Relaxed surfaces of LaMoN3 (R3c)

Miller indices refer to the conventional cell with roughly a = 5.7 Å, c = 13.9 Å. A slab's termination, or an adsorbate's site, needn't be the most stable one. Unless it was free, the lattice is the bulk crystal's, which may come from another functional.

A (10-14) slab (16 La, 16 Mo and 48 N atoms), relaxed in PBEsol with the first 32 atoms held:
80
Lattice="7.9797 0 0 0 11.3027 0 0 0 26.9071" pbc="T T F"
Mo 0.112 0 11.943
Mo 4.102 0 11.943
Mo 0.112 5.651 11.943
Mo 4.102 5.651 11.943
La 2.087 2.826 11.971
La 6.077 2.826 11.971
La 2.087 8.477 11.971
La 6.077 8.477 11.971
N 5.92 0.305 12.201
N 1.93 5.346 12.201
N 5.92 5.957 12.201
N 1.93 10.997 12.201
N 3.71 1.562 13.454
N 7.7 4.089 13.454
N 3.71 7.213 13.454
N 7.7 9.741 13.454
N 0.153 1.257 13.758
N 4.143 4.395 13.758
N 0.153 6.908 13.758
N 4.143 10.046 13.758
La 2.1 0 14.788
La 6.09 0 14.788
Mo 0.125 2.826 14.759
Mo 4.114 2.826 14.759
La 2.1 5.651 14.788
La 6.09 5.651 14.788
Mo 0.125 8.477 14.759
Mo 4.114 8.477 14.759
N 5.933 2.52 15.018
N 1.943 3.131 15.018
N 5.933 8.172 15.018
N 1.943 8.782 15.018
N 3.881 1.476 7.997
N 7.87 4.175 7.997
N 0.063 6.989 8.14
N 4.053 9.965 8.14
N 0.04 1.14 8.226
N 4.03 4.511 8.226
La 5.918 0.26 8.916
La 1.928 5.391 8.916
La 2.087 0.166 8.972
La 6.077 5.485 8.972
Mo 0.034 2.769 9.082
Mo 4.024 2.882 9.082
Mo 0.075 8.25 9.339
Mo 4.065 8.704 9.339
N 5.917 8.194 9.359
N 1.927 8.76 9.359
N 5.947 2.621 9.512
N 1.957 3.03 9.512
N 3.662 6.807 10.534
N 7.652 10.147 10.534
N 3.749 1.191 10.643
N 7.738 4.461 10.643
N 0.167 7.318 10.985
N 4.157 9.636 10.985
N 0.144 1.614 11.073
N 4.134 4.038 11.073
N 3.805 1.369 16.288
N 7.795 4.283 16.288
N 3.753 6.964 16.251
N 7.743 9.99 16.251
N 0.334 7.173 16.798
N 4.324 9.781 16.798
N 7.745 1.532 17.049
N 3.755 4.119 17.049
Mo 3.802 0.105 17.621
La 5.733 2.704 17.629
La 1.743 2.947 17.629
Mo 7.792 5.547 17.621
La 2.215 8.409 17.622
La 6.205 8.545 17.622
Mo 4.145 5.861 17.687
Mo 0.155 11.093 17.687
N 5.991 5.897 18.111
N 2.001 11.057 18.111
N 4.808 0.915 18.821
N 0.819 4.736 18.821
N 3.225 6.724 18.913
N 7.214 10.23 18.913

A (11-20) slab (8 La, 8 Mo and 24 N atoms), relaxed in PBEsol with the first 16 atoms held:
40
Lattice="5.6336 0 0 -0.0355 7.9796 0 0 0 27.2553" pbc="T T F"
N 2.709 1.93 11.909
Mo 2.976 0.113 12.215
La 0.122 2.088 12.215
Mo 2.958 4.103 12.215
La 0.104 6.078 12.215
N 2.691 5.92 12.52
N 1.16 0.145 13.471
N 4.265 3.704 13.479
N 3.977 0.145 13.784
N 1.449 3.704 13.777
N 5.508 5.92 14.735
Mo 0.159 0.113 15.041
La 2.939 2.088 15.041
Mo 0.141 4.103 15.041
La 2.921 6.078 15.041
N 5.526 1.93 15.346
N 1.867 0.025 8.283
N 1.876 3.947 8.465
N 5.47 5.949 9.14
Mo 0.412 7.927 9.321
N 5.555 1.985 9.425
Mo 0.383 4.005 9.402
La 3.025 6.002 9.409
La 3.07 1.982 9.495
N 3.907 4.062 10.621
N 4.054 7.81 10.762
N 1.259 7.761 10.887
N 1.093 4.118 11.077
N 3.91 4.118 16.179
N 4.076 7.761 16.369
N 1.237 7.81 16.494
N 1.09 4.062 16.634
La 0.253 1.982 17.76
N 2.738 1.985 17.831
La 0.209 6.002 17.847
Mo 3.2 4.005 17.853
Mo 3.229 7.927 17.935
N 2.654 5.949 18.115
N 4.693 3.947 18.791
N 4.683 0.025 18.973

A (10-14) slab (8 La, 8 Mo and 24 N atoms), relaxed in PBEsol with the first 20 atoms held:
40
Lattice="5.6513 0 0 0 7.9797 0 0 0 25.6546" pbc="T T F"
N 4.388 3.697 10.637
N 1.264 7.687 10.637
N 4.082 0.14 10.941
N 1.569 4.13 10.941
Mo 0 0.112 11.943
Mo 0 4.102 11.943
La 2.826 2.087 11.971
La 2.826 6.077 11.971
N 0.305 1.93 12.201
N 5.346 5.92 12.201
N 4.089 3.71 13.454
N 1.562 7.7 13.454
N 4.395 0.153 13.758
N 1.257 4.143 13.758
Mo 2.826 0.125 14.759
La 0 2.1 14.788
Mo 2.826 4.114 14.759
La 0 6.09 14.788
N 2.52 1.943 15.018
N 3.131 5.933 15.018
N 4.254 3.824 8.001
N 1.397 7.814 8.001
N 4.325 0.106 8.115
N 1.327 4.096 8.115
La 0.106 2.028 8.781
La 5.546 6.018 8.781
Mo 2.805 0.091 9.094
Mo 2.846 4.081 9.094
N 2.502 1.954 9.526
N 3.149 5.943 9.526
N 4.265 3.872 16.507
N 1.386 7.862 16.507
N 4.157 0.104 16.643
N 1.494 4.093 16.643
La 2.703 2.012 17.392
La 2.948 6.002 17.392
Mo 5.646 0.001 17.707
Mo 0.005 3.991 17.707
N 0.165 2.003 18.209
N 5.487 5.992 18.209

A (02-21) slab (10 La, 10 Mo and 30 N atoms), relaxed in PBEsol with the first 17 atoms held:
50
Lattice="5.6513 0 0 -2.8257 9.3289 0 0 0 27.4774" pbc="T T F"
Mo 0 1.882 11.833
N 4.089 0.347 12.118
N 3.131 4.964 12.385
La 0 5.239 12.429
N 1.257 0.255 12.639
Mo 0 8.665 13.038
N 1.562 7.13 13.323
N -0.305 2.418 13.589
La 2.826 2.693 13.634
N -1.257 7.038 13.843
Mo 2.826 6.119 14.242
N 1.264 4.584 14.527
La 0 0.147 14.839
N 0.305 9.201 14.794
N 4.082 4.491 15.048
Mo 0 3.572 15.447
N 1.562 2.038 15.732
N 5.267 1.224 7.458
N -1.143 8.117 8.492
Mo -2.774 9.166 8.477
La 0.036 3.148 8.852
N 2.475 3.103 9.018
N 1.476 8.109 9.118
Mo -0.14 6.892 9.517
N -1.255 5.342 9.655
N 0.41 0.825 9.994
La 2.858 0.865 10.012
N 1.439 5.547 10.061
Mo 2.786 4.318 10.352
N 4.35 2.836 10.965
N -0.36 7.524 11.196
La 2.764 7.622 11.278
N 1.487 2.934 11.464
La -0.013 6.983 15.977
N 2.509 6.528 16.055
N 4.41 2.019 16.346
Mo 2.845 1.054 16.69
N -1.585 8.789 16.951
N 0.388 4.251 17.239
La 2.879 4.513 17.224
N 1.183 8.667 17.393
Mo 2.825 7.889 18.039
N -1.33 6.417 18.397
N 2.536 1.475 18.47
La 0.052 1.899 18.501
Mo 0.056 5.222 18.833
N 1.521 6.321 19.018
La -0.043 8.53 19.372
N -2.599 8.869 19.527
N -0.255 3.774 19.854

A (12-32) slab (12 La, 12 Mo and 36 N atoms), relaxed in PBEsol with the first 23 atoms held:
60
Lattice="7.9797 0 0 4.0274 8.9103 0 0 0 26.3593" pbc="T T F"
La 1.915 1.003 11.393
La 5.905 1.003 11.393
N 4.307 5.341 11.511
N 2.085 3.553 11.924
N 4.32 8.107 12.121
Mo 3.903 3.702 12.295
Mo 7.893 3.702 12.295
N 7.877 7.721 12.314
N 6.075 3.36 12.503
N 3.862 1.581 12.911
La 5.93 6.346 13.18
La 9.92 6.346 13.18
N 8.285 1.773 13.297
N 10.089 8.896 13.71
N 8.297 4.539 13.908
Mo 3.89 0.134 14.082
Mo 7.88 0.134 14.082
N 3.875 4.154 14.101
N 6.1 8.702 14.29
N 3.887 6.924 14.698
La 1.928 2.779 14.966
La 5.918 2.779 14.966
N 8.31 7.116 15.084
N 4.724 1.277 7.355
La 9.595 8.043 7.894
N 7.275 3.097 7.974
Mo 3.833 1.637 8.831
N 1.972 2.01 8.752
N 8.347 6.271 8.801
Mo 8.075 1.85 8.888
N 3.84 5.987 8.867
N 7.416 0.005 9.162
La 5.981 4.675 9.381
N 4.214 0.057 9.75
La 9.959 4.68 9.662
N 4.543 2.86 10.061
N 5.994 7.206 10.228
Mo 3.851 7.263 10.204
Mo 7.769 7.125 10.429
N 7.858 2.368 10.632
N 10.123 6.973 10.8
N 7.786 5.21 11.222
N 6.09 5.297 15.531
N 4.332 0.919 15.792
Mo 3.896 5.477 15.904
Mo 7.952 5.496 15.899
N 10.062 5.167 16.032
N 7.636 0.499 16.12
N 7.835 3.419 16.546
La 5.921 7.871 16.626
La 9.813 7.867 16.946
N 4.608 3.378 17.086
N 2.013 1.489 17.539
Mo 3.902 1.67 17.454
Mo 8.127 1.863 17.459
N 4.365 6.334 17.469
N 7.765 6.183 17.603
La 6.269 4.411 18.324
N 4.753 0.52 18.463
N 7.253 2.213 18.922
